Relaxed crystal structures

Ba2TmPaO6 (Fm-3m), relaxed in r2SCAN:
{"group": "Fm-3m", "cell": {"a": 8.736}, "sites": [["Ba", "8c", 0.25, 0.25, 0.25], ["Tm", "4a", 0, 0, 0], ["Pa", "4b", 0.5, 0.5, 0.5], ["O", "24e", 0.2517, 0, 0]]}

Ba3Tm4O9 (R3), relaxed in r2SCAN:
{"group": "R3", "cell": {"a": 6.013, "c": 24.962}, "sites": [["Ba", "3a", 0, 0, 0], ["Ba", "3a", 0, 0, 0.1623], ["Ba", "3a", 0, 0, 0.5782], ["Tm", "3a", 0, 0, 0.4248], ["Tm", "3a", 0, 0, 0.8633], ["Tm", "3a", 0, 0, 0.7387], ["Tm", "3a", 0, 0, 0.2999], ["O", "9b", 0.5563, 0.5727, 0.0275], ["O", "9b", 0.4412, 0.427, 0.1374], ["O", "9b", 0.3321, 0.1224, 0.2479]]}

Tm2O3 (C2/m), relaxed in r2SCAN:
{"group": "C2/m", "cell": {"a": 13.73, "b": 3.406, "c": 8.434, "beta": 100.23}, "sites": [["Tm", "4i", 0.6352, 0, 0.487], ["Tm", "4i", 0.6911, 0, 0.1372], ["Tm", "4i", 0.9674, 0, 0.1862], ["O", "4i", 0.1274, 0, 0.2815], ["O", "4i", 0.8255, 0, 0.0312], ["O", "4i", 0.793, 0, 0.3771], ["O", "4i", 0.4702, 0, 0.3432], ["O", "2b", 0, 0.5, 0]]}

Pa2O5 (R-3m), relaxed in r2SCAN:
{"group": "R-3m", "cell": {"a": 3.85, "c": 18.678}, "sites": [["Pa", "6c", 0, 0, 0.2534], ["O", "6c", 0, 0, 0.1354], ["O", "6c", 0, 0, 0.3923], ["O", "3a", 0, 0, 0]]}

BaPa2O6 (P4/mmm), relaxed in r2SCAN:
{"group": "P4/mmm", "cell": {"a": 4.332, "c": 8.722}, "sites": [["Ba", "1a", 0, 0, 0], ["Pa", "2h", 0.5, 0.5, 0.257], ["O", "1c", 0.5, 0.5, 0], ["O", "1d", 0.5, 0.5, 0.5], ["O", "4i", 0, 0.5, 0.2207]]}

SrPa2O6 (P4/mmm), relaxed in r2SCAN:
{"group": "P4/mmm", "cell": {"a": 4.297, "c": 8.63}, "sites": [["Sr", "1a", 0, 0, 0], ["Pa", "2h", 0.5, 0.5, 0.2533], ["O", "1c", 0.5, 0.5, 0], ["O", "1d", 0.5, 0.5, 0.5], ["O", "4i", 0, 0.5, 0.2093]]}

Ba2Pa2O7 (R-3m), relaxed in r2SCAN:
{"group": "R-3m", "cell": {"a": 3.925, "c": 58.248}, "sites": [["Ba", "6c", 0, 0, 0.3059], ["Pa", "6c", 0, 0, 0.0796], ["O", "3a", 0, 0, 0], ["O", "6c", 0, 0, 0.2536], ["O", "6c", 0, 0, 0.3872], ["O", "6c", 0, 0, 0.1106]]}

BaPa2O6 (P4/mmm), relaxed in PBEsol:
{"group": "P4/mmm", "cell": {"a": 4.307, "c": 8.668}, "sites": [["Ba", "1a", 0, 0, 0], ["Pa", "2h", 0.5, 0.5, 0.2564], ["O", "1c", 0.5, 0.5, 0], ["O", "1d", 0.5, 0.5, 0.5], ["O", "4i", 0, 0.5, 0.219]]}
